Relaxed structures from a DFT study of these cases:
- trichloro(cyclopentadienyl)hafnium adsorbed on amorphous TiO2 with 4.1 OH per nm²
- the reaction HfCpCl3 → Hf(C5H5)Cl2* + Cl* (HfCpCl3 = trichloro(cyclopentadienyl)hafnium) on amorphous TiO2 with 4.1 OH per nm²
- the reaction O-H* + HfCpCl3 → O-Hf(C5H5)Cl2* + HCl (HfCpCl3 = trichloro(cyclopentadienyl)hafnium) on amorphous TiO2 with 4.1 OH per nm²
- the reaction O-H* + HfCpCl3 → O-HfCl3* + CpH (HfCpCl3 = trichloro(cyclopentadienyl)hafnium) on amorphous TiO2 with 4.1 OH per nm²

They can include metastable forms and reference structures, such as a clean host or a free molecule. Learned potentials proposed many of the starting structures, and made any amorphous part.

A slab (C5Cl2H10HfO75Ti36), relaxed in r2SCAN+rVV10 with the first 47 atoms held:
129
Lattice="13 0 0 -6.5 11.2583 0 0 0 32.5" pbc="T T F"
O 7.145 3.862 6
O -3.152 5.491 6.403
O 4.19 3.112 6.476
O 3.922 0.177 6.751
Ti 8.773 4.061 6.781
O -2.293 8.465 6.923
O 9.6 2.466 7.042
Ti 5.65 3.967 7.07
Ti -2.344 6.75 7.476
Ti 3.905 1.723 7.724
O 5.365 5.664 7.66
Ti -2.189 10.043 7.885
O -0.652 6.258 7.987
Ti 9.406 1.253 8.396
O 8.118 4.448 8.43
O 4.618 8.38 8.356
O 4.009 11.092 8.418
O 5.609 2.754 8.466
O 7.615 0.843 8.588
O 2.293 1.978 8.579
O -0.467 9.516 8.633
O -3.709 9.711 8.83
Ti 5.281 6.845 9.042
O 4.681 0.531 9.054
O -3.212 6.684 9.059
O 7.301 7.459 9.077
O 1.489 4.777 9.332
O 6.505 10.214 9.358
Ti 4.756 9.804 9.48
Ti 6.247 1.338 9.596
Ti 8.244 5.801 9.605
Ti 0.102 5.889 9.558
Ti -5.104 9.102 9.731
O 9.808 2.031 9.946
O 3.756 6.204 9.909
Ti 1.299 1.832 10.098
Ti 0.307 9.35 10.187
O 2.165 9.78 10.227
O -0.526 1.768 10.281
O 6.402 5.481 10.282
O 0.693 7.411 10.531
Ti 2.87 4.807 10.566
O -1.097 5.112 10.661
O 4.293 3.589 10.766
O 5.373 8.192 10.752
O -0.17 11.157 10.923
O 1.778 0.325 10.963
O 6.783 2.577 11.075
Ti 10.992 1.431 11.198
O 8.923 5.065 11.162
O 1.8 3.082 11.329
O -1.37 8.969 11.309
O 4.387 10.735 11.259
Ti 5.799 4.264 11.449
O -4.409 8.738 11.434
Ti -2.437 4.963 11.854
Ti 2.677 10.113 11.951
O 1.994 5.473 12.11
O 8.784 0.719 12.165
O 10.707 3.073 12.156
Ti 1.517 7.266 12.308
Ti -2.858 8.586 12.316
O 4.693 5.616 12.368
Ti 5.068 7.533 12.368
O 3.135 8.154 12.38
O 0.941 9.382 12.421
O -2.429 6.777 12.572
Ti -0.725 10.407 12.647
Ti 2.189 0.124 12.734
Ti 7.464 1.827 12.666
O -2.683 10.562 12.765
O 6.796 7.023 13
O 11.936 1.196 13.066
Ti 1.887 3.456 13.203
O 6.297 3.902 13.327
O 5.491 9.045 13.423
O 6.267 0.737 13.472
O 2.283 1.694 13.536
O -5.545 10.395 13.651
O -2.193 4.772 13.826
O 0.574 6.957 13.804
Ti -1.447 3.022 13.884
Ti 5.459 10.849 13.926
O 0.289 3.572 13.965
Ti 7.327 8.402 13.999
O 3.519 10.532 14.039
O 8.348 2.605 14.128
O -3.759 8.203 14.061
O -1.068 9.194 14.093
Ti 4.765 4.998 14.196
O 3.241 4.09 14.261
Ti -2.951 6.454 14.43
O 4.382 6.754 14.661
O 8.479 5.626 14.816
H 7.117 0.378 15.012
Ti 7.458 4.173 15.014
Ti -0.113 8.058 15.074
O 10.769 2.342 15.331
O 1.422 9.005 15.438
O 7.866 0.386 15.637
O -1.661 6.898 15.646
O 5.874 4.717 15.684
O 6.719 8.188 15.683
Ti 2.782 10.138 15.659
O 5.793 11.143 15.688
Ti 9.05 1.922 15.806
H 6.292 10.448 16.143
Ti 5.027 7.6 16.151
O 8.198 3.296 16.517
O 3.982 9.021 16.489
O 9.831 0.411 16.876
H 10.804 0.425 16.905
O -0.19 8.011 17.133
Cl -0.997 4.436 17.246
H 5.406 5.686 17.502
Cl -3.916 7.071 17.547
O 5.016 6.565 17.626
H 0.527 8.438 17.605
Hf -1.576 6.661 17.831
H 0.99 6.79 19.664
C -0.077 6.798 19.832
H -0.606 8.971 19.759
C -0.916 7.944 19.884
H -0.548 4.641 20.051
C -0.886 5.664 20.052
C -2.235 7.51 20.109
C -2.221 6.095 20.193
H -3.109 8.137 20.165
H -3.086 5.463 20.327

A slab (Cl3H5HfO75Ti36), relaxed in r2SCAN+rVV10 with the first 47 atoms held:
120
Lattice="13 0 0 -6.5 11.2583 0 0 0 32.5" pbc="T T F"
O 7.145 3.862 6
O -3.152 5.491 6.403
O 4.19 3.112 6.476
O 3.922 0.177 6.751
Ti 8.773 4.061 6.781
O -2.293 8.465 6.923
O 9.6 2.466 7.042
Ti 5.65 3.967 7.07
Ti -2.344 6.75 7.476
Ti 3.905 1.723 7.724
O 5.365 5.664 7.66
Ti -2.189 10.043 7.885
O -0.652 6.258 7.987
Ti 9.406 1.253 8.396
O 8.118 4.448 8.43
O 4.618 8.38 8.356
O 4.009 11.092 8.418
O 5.609 2.754 8.466
O 7.615 0.843 8.588
O 2.293 1.978 8.579
O -0.467 9.516 8.633
O -3.709 9.711 8.83
Ti 5.281 6.845 9.042
O 4.681 0.531 9.054
O -3.212 6.684 9.059
O 7.301 7.459 9.077
O 1.489 4.777 9.332
O 6.505 10.214 9.358
Ti 4.756 9.804 9.48
Ti 6.247 1.338 9.596
Ti 8.244 5.801 9.605
Ti 0.102 5.889 9.558
Ti -5.104 9.102 9.731
O 9.808 2.031 9.946
O 3.756 6.204 9.909
Ti 1.299 1.832 10.098
Ti 0.307 9.35 10.187
O 2.165 9.78 10.227
O -0.526 1.768 10.281
O 6.402 5.481 10.282
O 0.693 7.411 10.531
Ti 2.87 4.807 10.566
O -1.097 5.112 10.661
O 4.293 3.589 10.766
O 5.373 8.192 10.752
O -0.17 11.157 10.923
O 1.778 0.325 10.963
O 6.788 2.584 11.057
Ti 10.99 1.425 11.197
O 8.907 5.04 11.153
O 1.807 3.082 11.342
O 4.389 10.73 11.263
Ti 5.806 4.261 11.446
O -4.44 8.717 11.427
O -1.346 8.958 11.352
Ti -2.449 4.934 11.834
Ti 2.671 10.146 11.955
O 1.964 5.525 12.101
O 8.772 0.716 12.159
O 10.691 3.049 12.163
Ti 1.533 7.307 12.282
Ti -2.885 8.557 12.281
O 4.692 5.602 12.361
Ti 5.093 7.514 12.369
O 3.139 8.134 12.35
O 0.946 9.339 12.438
O -2.44 6.759 12.52
Ti 2.19 0.101 12.733
Ti 7.448 1.853 12.666
Ti -0.732 10.399 12.686
O -2.692 10.525 12.755
O 6.818 6.991 12.979
O 11.965 1.2 13.07
Ti 1.898 3.4 13.219
O 6.324 3.887 13.311
O 6.234 0.783 13.437
O 5.512 9.014 13.429
O 2.24 1.655 13.586
O -5.532 10.363 13.625
O -2.16 4.766 13.784
Ti -1.432 3.006 13.885
O 0.485 6.881 13.856
Ti 5.476 10.835 13.919
O 0.291 3.666 13.952
H 0.238 5.947 13.971
O -3.724 8.203 14.031
Ti 7.348 8.372 13.986
O 3.556 10.529 14.009
O 8.368 2.596 14.121
O 3.25 4.073 14.231
Ti 4.782 4.988 14.194
O -0.971 9.408 14.253
Ti -2.929 6.439 14.402
O 4.405 6.736 14.648
O 8.523 5.601 14.874
H 7.12 0.319 14.993
Ti 7.483 4.154 15.031
Ti -0.131 8.227 15.303
O 1.605 8.831 15.279
O 10.775 2.404 15.353
O -1.626 6.848 15.55
O 7.901 0.311 15.573
Ti 2.824 10.075 15.634
O 5.891 4.713 15.667
O 6.778 8.117 15.661
O 5.844 11.177 15.652
Ti 9.056 1.879 15.798
Ti 5.08 7.565 16.154
H 6.341 10.528 16.17
O 4.104 9.043 16.435
O 8.175 3.228 16.517
O 9.84 0.385 16.845
H 10.802 0.416 16.96
O -0.418 8.406 17.07
Cl -0.619 4.811 17.599
H 5.422 5.707 17.694
O 5.035 6.59 17.651
Cl -3.877 7.213 17.685
Hf -1.537 6.974 17.791
Cl -1.185 7.388 20.06
